Relaxed surfaces of As5Co4W2GeTi2CaNa (Pm)

Miller indices refer to the conventional cell with roughly a = 6.8 Å, b = 3.9 Å, c = 10.4 Å, beta = 90.0°. A slab's termination, or an adsorbate's site, needn't be the most stable one. Unless it was free, the lattice is the bulk crystal's, which may come from another functional.

A (001) slab (5 As, 1 Ca, 4 Co, 1 Ge, 1 Na, 2 Ti and 2 W atoms), relaxed in r2SCAN with the first 6 atoms held:
16
Lattice="3.9257 0 0 0 6.792 0 0 0 23.2949" pbc="T T F"
Ti 0 6.778 10.63
Ti 1.963 3.398 10.671
Co 1.963 5.678 11.733
Co 0 2.234 11.774
As 1.963 1.124 12.397
Ge 0 4.526 12.399
Na 1.963 1.146 7.549
Ca 0 4.491 7.639
As 1.963 5.658 9.315
As 0 2.256 9.357
W 0 2.269 14.085
W 1.963 5.646 14.062
Co 1.963 1.131 14.749
Co 0 4.52 14.793
As 1.963 3.393 15.71
As 0 6.787 15.693

A (001) slab (10 As, 2 Ca, 8 Co, 2 Ge, 2 Na, 4 Ti and 4 W atoms), relaxed in r2SCAN with the first 20 atoms held:
32
Lattice="6.792 0 0 0 7.8514 0 0 0 25.3812" pbc="T T F"
Ti 6.778 0 10.63
Ti 6.778 3.926 10.63
Ti 3.398 1.963 10.671
Ti 3.398 5.889 10.671
Co 5.678 1.963 11.733
Co 5.678 5.889 11.733
Co 2.234 0 11.774
Co 2.234 3.926 11.774
Ge 4.526 0 12.399
As 1.124 1.963 12.397
Ge 4.526 3.926 12.399
As 1.124 5.889 12.397
W 2.269 0 14.08
W 5.648 1.963 14.052
W 2.269 3.926 14.08
W 5.648 5.889 14.052
Co 4.518 0 14.785
Co 1.136 1.963 14.755
Co 4.518 3.926 14.785
Co 1.136 5.889 14.755
Na 1.137 5.73 7.822
Ca 4.518 0.088 7.895
As 5.697 2.038 9.345
As 5.606 5.832 9.328
As 2.204 0.033 9.358
As 2.306 3.857 9.395
As 3.403 1.958 15.778
As 0.022 3.918 15.758
As 3.369 5.923 15.768
As 6.769 7.828 15.763
Ca 4.533 4.046 17.521
Na 1.151 1.732 17.645
